Relaxed structures from a DFT study of MgCp2 adsorbed on amorphous SiO2 with 4.1 OH per nm²

They can include metastable forms and reference structures, such as a clean host or a free molecule. Learned potentials proposed many of the starting structures, and made any amorphous part.

A slab (C10H22MgO60Si29), relaxed in r2SCAN+rVV10 with the first 34 atoms held:
122
Lattice="12.0481 0 0 -0.1842 12.0409 0 0 0 32" pbc="T T F"
H 6.495 8.504 5
H 1.397 2.37 5.221
H 5.891 4.253 5.189
H 11.44 11.547 5.236
O 0.269 11.591 5.618
O 0.771 2.226 5.933
O 8.161 3.645 6.092
H 10.633 4.226 6.212
Si 6.606 3.958 6.436
Si 6.571 8.685 6.449
Si 0.771 0.764 6.654
O 7.192 10.182 6.744
H 2.94 4.14 6.884
Si 9.444 3.98 7.027
O 5.941 2.668 7.147
O 7.549 7.546 7.092
O 5.076 8.57 7.086
O 2.237 0.405 7.21
O 6.488 5.182 7.481
O 9.145 0.083 7.704
O 11.695 0.874 7.784
O 9.067 5.368 7.81
O 3.884 10.753 7.875
O 9.703 2.679 7.951
Si 7.654 6.183 7.968
Si 7.948 10.878 8
Si 3.326 0.06 8.346
Si 10.2 1.178 8.301
Si 4.285 9.267 8.312
O 8.806 9.659 8.647
O 2.967 8.441 8.835
O 6.863 11.426 9.101
O 5.329 9.28 9.562
O 2.308 11.819 9.685
Si 3.011 4.292 8.33
O 2.994 5.888 8.455
O 4.471 1.167 8.661
Si 5.364 2.519 8.671
O 4.387 3.755 8.985
O 1.813 3.571 9.153
O 7.33 6.421 9.538
Si 2.844 7.017 9.571
O 6.521 2.628 9.823
O 10.337 1.087 9.904
Si 9.207 9.481 10.214
O 1.405 6.78 10.285
O 10.692 9.998 10.509
O 11.739 3.257 10.551
O 4.14 7.017 10.561
Si 1.309 3.298 10.673
O 9.004 7.971 10.719
Si 7.102 11.486 10.699
O 9.044 3.177 10.759
Si 10.453 2.359 10.912
Si 4.953 8.395 10.904
Si 7.611 2.446 11.015
Si 7.657 7.096 10.963
Si 2.017 0.271 11.15
O 7.928 0.864 11.077
O 8.194 10.379 11.1
O 1.959 1.903 11.225
O 0.341 11.774 11.395
O 6.403 8.005 11.48
O 1.708 4.562 11.635
O 5.842 11.274 11.687
Si 1.189 6.107 11.755
O 3.947 9.236 11.842
Si 11.429 10.566 11.832
O 7.942 6.081 12.181
O 2.776 11.607 12.272
O 10.7 1.829 12.408
O 11.732 6.106 12.373
O 0.213 9.306 12.4
O 7.18 2.792 12.545
O 1.97 7.174 12.711
O 10.358 11.221 12.893
H 5.091 5.726 13.041
Si 3.364 10.25 12.959
Si 5.943 11.263 13.333
H 4.426 3.151 13.413
Si 1.167 8.429 13.389
Si 10.325 0.702 13.489
H 8.056 10.531 13.459
Si 8.202 6.528 13.735
Si 7.396 1.821 13.845
O 7.186 10.332 13.828
O 6.209 0.734 13.85
O 8.768 0.942 13.877
Si 11.252 6.5 13.901
O 9.738 7.025 13.861
O 2.277 9.487 13.894
O 4.592 10.638 13.925
C 4.729 5.291 13.962
H 7.189 8.578 14.045
C 4.373 3.935 14.156
O 7.194 7.637 14.29
O 0.163 7.718 14.446
O 7.955 5.201 14.647
O 11.303 0.947 14.75
O 11.268 5.221 14.888
H 0.042 4.782 15.115
O 7.25 2.723 15.17
C 4.496 5.984 15.178
H 4.674 7.036 15.349
H 8.586 5.007 15.379
H 11.286 0.343 15.494
C 3.926 3.784 15.491
Mg 6.231 4.444 15.586
H 3.599 2.861 15.949
H 7.647 2.49 16.073
C 3.996 5.051 16.121
H 3.73 5.267 17.146
H 9.337 5.583 17.24
H 10.051 3.017 17.376
C 8.672 4.745 17.414
C 9.054 3.404 17.532
C 7.274 4.832 17.686
H 6.713 5.75 17.827
C 7.91 2.641 17.872
C 6.813 3.528 17.985
H 7.892 1.585 18.109
H 5.811 3.264 18.296

A slab (C10H22MgO60Si29), relaxed in r2SCAN+rVV10 with the first 34 atoms held:
122
Lattice="12.0481 0 0 -0.1842 12.0409 0 0 0 32" pbc="T T F"
H 6.495 8.504 5
H 1.397 2.37 5.221
H 5.891 4.253 5.189
H 11.44 11.547 5.236
O 0.269 11.591 5.618
O 0.771 2.226 5.933
O 8.161 3.645 6.092
H 10.633 4.226 6.212
Si 6.606 3.958 6.436
Si 6.571 8.685 6.449
Si 0.771 0.764 6.654
O 7.192 10.182 6.744
H 2.94 4.14 6.884
Si 9.444 3.98 7.027
O 5.941 2.668 7.147
O 7.549 7.546 7.092
O 5.076 8.57 7.086
O 2.237 0.405 7.21
O 6.488 5.182 7.481
O 9.145 0.083 7.704
O 11.695 0.874 7.784
O 9.067 5.368 7.81
O 3.884 10.753 7.875
O 9.703 2.679 7.951
Si 7.654 6.183 7.968
Si 7.948 10.878 8
Si 3.326 0.06 8.346
Si 10.2 1.178 8.301
Si 4.285 9.267 8.312
O 8.806 9.659 8.647
O 2.967 8.441 8.835
O 6.863 11.426 9.101
O 5.329 9.28 9.562
O 2.308 11.819 9.685
Si 3.012 4.295 8.329
O 3.018 5.891 8.458
O 4.473 1.162 8.661
Si 5.364 2.515 8.667
O 4.38 3.743 8.989
O 1.798 3.596 9.148
O 7.321 6.422 9.536
Si 2.853 7.02 9.57
O 6.532 2.624 9.801
O 10.35 1.097 9.904
Si 9.196 9.473 10.215
O 1.409 6.795 10.273
O 10.68 10.001 10.5
O 11.729 3.277 10.557
O 4.136 7.029 10.577
Si 1.298 3.317 10.668
O 9 7.961 10.718
Si 7.104 11.491 10.703
O 9.043 3.178 10.786
Si 10.454 2.362 10.921
Si 4.961 8.401 10.912
O 7.96 0.862 11.039
Si 7.606 2.436 11.004
Si 7.657 7.08 10.967
Si 2.007 0.285 11.137
O 8.175 10.36 11.105
O 1.952 1.915 11.196
O 0.331 11.789 11.383
O 6.407 7.993 11.496
O 1.697 4.582 11.628
Si 1.187 6.128 11.741
O 5.859 11.319 11.721
Si 11.419 10.579 11.815
O 3.969 9.261 11.85
O 7.948 6.039 12.161
O 11.721 6.159 12.334
O 2.763 11.631 12.268
O 10.728 1.826 12.414
O 0.221 9.323 12.371
O 7.104 2.765 12.507
O 1.971 7.188 12.707
O 10.346 11.223 12.876
Si 3.365 10.28 12.955
H 3.971 2.763 13.293
Si 1.17 8.456 13.367
H 7.987 10.36 13.429
Si 5.946 11.272 13.372
Si 10.285 0.698 13.474
Si 8.264 6.412 13.725
O 8.731 0.968 13.81
Si 11.213 6.59 13.837
O 9.714 7.163 13.761
O 6.211 0.729 13.937
Si 7.359 1.864 13.862
O 2.276 9.508 13.884
O 7.128 10.261 13.856
O 4.566 10.681 13.941
C 3.276 3.128 14.036
H 1.689 1.554 14.073
H 7.004 8.244 14.161
C 2.071 2.498 14.43
O 7.117 7.311 14.395
O 0.154 7.757 14.425
O 8.413 5.042 14.592
H 4.194 5.066 14.66
O 11.222 0.911 14.778
C 3.393 4.346 14.756
O 11.158 5.289 14.809
H 11.946 4.721 14.884
H 9.332 4.87 14.866
H 7.547 3.694 15.068
O 7.23 2.772 15.169
C 1.443 3.319 15.401
H 11.139 0.298 15.51
C 2.263 4.465 15.602
H 0.546 3.058 15.948
Mg 3.493 2.559 16.276
H 2.071 5.274 16.293
H 5.872 0.741 16.558
H 3.29 11.624 16.902
C 5.063 1.123 17.161
C 3.795 0.516 17.341
C 5.087 2.325 17.914
H 5.922 3.007 17.983
C 3.035 1.341 18.209
H 2.027 1.15 18.548
C 3.833 2.459 18.563
H 3.542 3.263 19.223

A slab (C10H22MgO60Si29), relaxed in r2SCAN+rVV10 with the first 34 atoms held:
122
Lattice="12.0481 0 0 -0.1842 12.0409 0 0 0 32" pbc="T T F"
H 6.495 8.504 5
H 1.397 2.37 5.221
H 5.891 4.253 5.189
H 11.44 11.547 5.236
O 0.269 11.591 5.618
O 0.771 2.226 5.933
O 8.161 3.645 6.092
H 10.633 4.226 6.212
Si 6.606 3.958 6.436
Si 6.571 8.685 6.449
Si 0.771 0.764 6.654
O 7.192 10.182 6.744
H 2.94 4.14 6.884
Si 9.444 3.98 7.027
O 5.941 2.668 7.147
O 7.549 7.546 7.092
O 5.076 8.57 7.086
O 2.237 0.405 7.21
O 6.488 5.182 7.481
O 9.145 0.083 7.704
O 11.695 0.874 7.784
O 9.067 5.368 7.81
O 3.884 10.753 7.875
O 9.703 2.679 7.951
Si 7.654 6.183 7.968
Si 7.948 10.878 8
Si 3.326 0.06 8.346
Si 10.2 1.178 8.301
Si 4.285 9.267 8.312
O 8.806 9.659 8.647
O 2.967 8.441 8.835
O 6.863 11.426 9.101
O 5.329 9.28 9.562
O 2.308 11.819 9.685
Si 3.012 4.295 8.33
O 3.018 5.891 8.459
O 4.473 1.162 8.661
Si 5.364 2.515 8.667
O 4.38 3.743 8.989
O 1.799 3.596 9.148
O 7.321 6.422 9.536
Si 2.853 7.02 9.57
O 6.532 2.623 9.801
O 10.35 1.097 9.904
Si 9.195 9.473 10.215
O 1.409 6.794 10.273
O 10.68 10 10.499
O 11.729 3.277 10.556
O 4.136 7.03 10.577
Si 1.298 3.316 10.668
O 9 7.961 10.717
Si 7.105 11.491 10.704
O 9.043 3.178 10.787
Si 10.455 2.362 10.921
Si 4.961 8.402 10.912
O 7.961 0.862 11.038
Si 7.607 2.436 11.004
Si 7.656 7.081 10.967
Si 2.007 0.284 11.137
O 8.175 10.36 11.105
O 1.952 1.915 11.197
O 0.331 11.787 11.382
O 6.406 7.994 11.496
O 1.696 4.582 11.629
Si 1.187 6.127 11.742
O 5.859 11.322 11.723
Si 11.42 10.577 11.813
O 3.969 9.261 11.851
O 7.946 6.041 12.163
O 11.72 6.159 12.334
O 2.763 11.63 12.269
O 10.729 1.825 12.414
O 0.221 9.321 12.371
O 7.106 2.763 12.508
O 1.971 7.187 12.707
O 10.347 11.221 12.874
Si 3.365 10.28 12.956
H 3.97 2.769 13.318
Si 1.17 8.454 13.367
H 7.989 10.364 13.43
Si 5.946 11.275 13.373
Si 10.287 0.696 13.472
Si 8.261 6.421 13.725
O 8.732 0.962 13.807
Si 11.21 6.592 13.836
O 9.712 7.17 13.758
O 6.213 0.73 13.942
Si 7.363 1.862 13.863
O 2.276 9.507 13.884
O 7.128 10.262 13.854
O 4.565 10.682 13.941
C 3.264 3.137 14.049
H 1.694 1.547 14.092
H 7.007 8.258 14.157
C 2.062 2.5 14.44
O 7.116 7.325 14.391
O 0.154 7.756 14.425
O 8.406 5.054 14.598
H 4.156 5.092 14.655
O 11.222 0.907 14.778
C 3.362 4.365 14.754
O 11.146 5.292 14.807
H 11.931 4.718 14.88
H 9.325 4.881 14.871
H 7.556 3.696 15.062
O 7.246 2.773 15.168
C 1.416 3.327 15.395
H 11.118 0.306 15.518
C 2.223 4.484 15.588
H 0.516 3.065 15.936
Mg 3.46 2.601 16.302
H 2.017 5.3 16.268
H 5.829 0.776 16.584
H 3.245 11.684 17.003
C 5.035 1.177 17.194
C 3.765 0.585 17.413
C 5.081 2.397 17.916
H 5.922 3.075 17.954
C 3.027 1.438 18.272
H 2.024 1.262 18.635
C 3.839 2.557 18.584
H 3.566 3.38 19.229

A slab (C10H22MgO60Si29), relaxed in r2SCAN+rVV10 with the first 34 atoms held:
122
Lattice="12.0481 0 0 -0.1842 12.0409 0 0 0 32" pbc="T T F"
H 6.495 8.504 5
H 1.397 2.37 5.221
H 5.891 4.253 5.189
H 11.44 11.547 5.236
O 0.269 11.591 5.618
O 0.771 2.226 5.933
O 8.161 3.645 6.092
H 10.633 4.226 6.212
Si 6.606 3.958 6.436
Si 6.571 8.685 6.449
Si 0.771 0.764 6.654
O 7.192 10.182 6.744
H 2.94 4.14 6.884
Si 9.444 3.98 7.027
O 5.941 2.668 7.147
O 7.549 7.546 7.092
O 5.076 8.57 7.086
O 2.237 0.405 7.21
O 6.488 5.182 7.481
O 9.145 0.083 7.704
O 11.695 0.874 7.784
O 9.067 5.368 7.81
O 3.884 10.753 7.875
O 9.703 2.679 7.951
Si 7.654 6.183 7.968
Si 7.948 10.878 8
Si 3.326 0.06 8.346
Si 10.2 1.178 8.301
Si 4.285 9.267 8.312
O 8.806 9.659 8.647
O 2.967 8.441 8.835
O 6.863 11.426 9.101
O 5.329 9.28 9.562
O 2.308 11.819 9.685
Si 3.021 4.298 8.327
O 3.034 5.894 8.446
O 4.471 1.161 8.658
Si 5.361 2.512 8.661
O 4.389 3.746 8.99
O 1.811 3.598 9.145
O 7.323 6.422 9.535
Si 2.854 7.016 9.563
O 6.539 2.602 9.782
O 10.348 1.102 9.905
O 1.403 6.781 10.247
Si 9.189 9.475 10.22
O 11.732 3.293 10.527
O 10.659 10.024 10.533
O 4.133 7.027 10.574
O 9.038 3.187 10.747
Si 1.303 3.323 10.663
O 8.999 7.962 10.723
Si 7.097 11.49 10.703
Si 10.457 2.386 10.899
Si 4.958 8.397 10.912
Si 7.614 2.434 10.979
Si 7.657 7.076 10.968
Si 1.999 0.284 11.139
O 7.959 0.856 11.067
O 8.156 10.35 11.107
O 1.934 1.914 11.194
O 0.323 11.792 11.398
O 6.403 7.981 11.502
O 1.696 4.588 11.623
Si 1.184 6.133 11.726
O 5.845 11.312 11.708
O 3.97 9.258 11.853
Si 11.378 10.62 11.855
O 7.96 6.023 12.152
O 11.72 6.145 12.328
O 2.763 11.627 12.262
O 10.714 1.887 12.403
O 7.104 2.794 12.472
O 0.138 9.358 12.459
O 1.945 7.23 12.665
H 4.232 2.457 12.819
O 10.294 11.308 12.885
Si 3.358 10.277 12.954
Si 1.142 8.466 13.378
H 7.974 10.317 13.356
Si 5.944 11.254 13.356
Si 10.284 0.789 13.496
H 5.306 4.815 13.534
C 3.878 3.101 13.611
Si 8.281 6.34 13.724
Si 7.315 1.902 13.828
O 9.73 7.077 13.807
O 7.138 10.26 13.836
O 6.23 0.718 13.901
O 8.755 1.141 13.912
Si 11.244 6.538 13.85
O 2.263 9.512 13.878
O 4.565 10.678 13.937
C 4.442 4.35 13.987
H 6.989 8.138 14.192
H 2.077 2.023 14.369
C 2.721 2.891 14.4
O 7.132 7.212 14.426
O 0.169 7.713 14.441
O 8.418 4.929 14.539
O 11.28 1.001 14.752
O 11.227 5.214 14.798
H -0.01 4.695 14.881
H 9.322 4.754 14.852
H 7.369 3.737 15.028
C 3.644 4.898 15.016
O 6.941 2.85 15.09
C 2.575 4.001 15.263
H 11.202 0.444 15.527
H 3.821 5.838 15.52
Mg 4.74 2.805 15.802
H 1.86 4.088 16.072
H 3.824 11.929 16.527
H 6.558 0.602 16.955
C 4.339 0.79 17.022
C 5.685 1.164 17.252
H 2.429 1.803 17.557
C 3.508 1.793 17.576
C 5.687 2.406 17.931
C 4.338 2.796 18.131
H 6.561 2.951 18.257
H 4.003 3.692 18.633

A slab (H12O60Si29), relaxed in r2SCAN+rVV10 with the first 34 atoms held:
101
Lattice="12.0481 0 0 -0.1842 12.0409 0 0 0 28" pbc="T T F"
H 6.495 8.504 5
H 1.397 2.37 5.221
H 5.891 4.253 5.189
H 11.44 11.547 5.236
O 0.269 11.591 5.618
O 0.771 2.226 5.933
O 8.161 3.645 6.092
H 10.633 4.226 6.212
Si 6.606 3.958 6.436
Si 6.571 8.685 6.449
Si 0.771 0.764 6.654
O 7.192 10.182 6.744
H 2.94 4.14 6.884
Si 9.444 3.98 7.027
O 5.941 2.668 7.147
O 7.549 7.546 7.092
O 5.076 8.57 7.086
O 2.237 0.405 7.21
O 6.488 5.182 7.481
O 9.145 0.083 7.704
O 11.695 0.874 7.784
O 9.067 5.368 7.81
O 3.884 10.753 7.875
O 9.703 2.679 7.951
Si 7.654 6.183 7.968
Si 7.948 10.878 8
Si 3.326 0.06 8.346
Si 10.2 1.178 8.301
Si 4.285 9.267 8.312
O 8.806 9.659 8.647
O 2.967 8.441 8.835
O 6.863 11.426 9.101
O 5.329 9.28 9.562
O 2.308 11.819 9.685
Si 3.01 4.296 8.331
O 3.007 5.892 8.458
O 4.472 1.164 8.662
Si 5.362 2.517 8.667
O 4.382 3.748 8.987
O 1.806 3.589 9.157
O 7.316 6.427 9.531
Si 2.848 7.019 9.574
O 6.526 2.624 9.813
O 10.334 1.086 9.903
Si 9.201 9.47 10.213
O 1.41 6.786 10.284
O 10.685 10.002 10.489
O 11.732 3.254 10.556
O 4.141 7.024 10.57
Si 1.3 3.312 10.675
O 8.999 7.961 10.713
Si 7.104 11.481 10.703
O 9.043 3.169 10.783
Si 10.453 2.348 10.922
Si 4.962 8.396 10.909
Si 7.607 2.438 11.007
Si 7.656 7.078 10.965
Si 2.014 0.285 11.14
O 7.935 0.859 11.07
O 8.19 10.367 11.106
O 1.961 1.918 11.223
O 0.333 11.799 11.371
O 6.41 7.999 11.494
O 1.688 4.574 11.644
O 5.858 11.285 11.715
Si 1.17 6.124 11.755
O 3.961 9.251 11.845
Si 11.438 10.572 11.798
O 7.938 6.022 12.141
O 11.71 6.169 12.342
O 0.26 9.324 12.33
O 2.761 11.621 12.271
O 10.713 1.801 12.41
O 7.133 2.77 12.531
O 1.971 7.174 12.719
O 10.389 11.213 12.885
Si 3.359 10.265 12.953
Si 1.166 8.449 13.363
H 7.988 10.293 13.413
Si 5.951 11.228 13.362
Si 10.315 0.677 13.496
Si 8.271 6.38 13.712
O 9.697 7.169 13.725
Si 7.383 1.812 13.828
O 6.237 0.691 13.924
O 8.766 0.964 13.863
Si 11.198 6.592 13.861
O 2.272 9.503 13.886
O 7.132 10.225 13.852
O 4.566 10.662 13.937
H 7.004 8.197 14.183
O 7.111 7.26 14.395
O 0.131 7.788 14.411
O 8.551 5.031 14.547
H 7.89 4.355 14.774
O 11.124 0.866 14.878
O 11.3 5.34 14.867
H 12.03 0.564 14.956
H 10.452 4.891 15.002
O 7.244 2.816 15.102
H 7.328 2.448 15.984

The free adsorbate (C10H10Mg), relaxed in r2SCAN+rVV10:
21
C10H10Mg
Mg 0.006 -0.005 -0.008
C -2.219 0.589 -0.327
C -2.033 -0.705 -0.876
C -1.118 -0.596 -1.954
C -0.738 0.765 -2.07
C -1.418 1.497 -1.064
H -2.867 0.84 0.5
H -2.515 -1.612 -0.542
H -0.78 -1.405 -2.584
H -0.06 1.174 -2.805
H -1.35 2.562 -0.899
C 1.283 -1.495 1.236
C 2.16 -0.794 0.37
C 2.131 0.577 0.732
C 1.236 0.723 1.822
C 0.712 -0.557 2.134
H 1.095 -2.558 1.224
H 2.756 -1.23 -0.418
H 2.701 1.368 0.269
H 1.004 1.645 2.334
H 0.012 -0.782 2.925
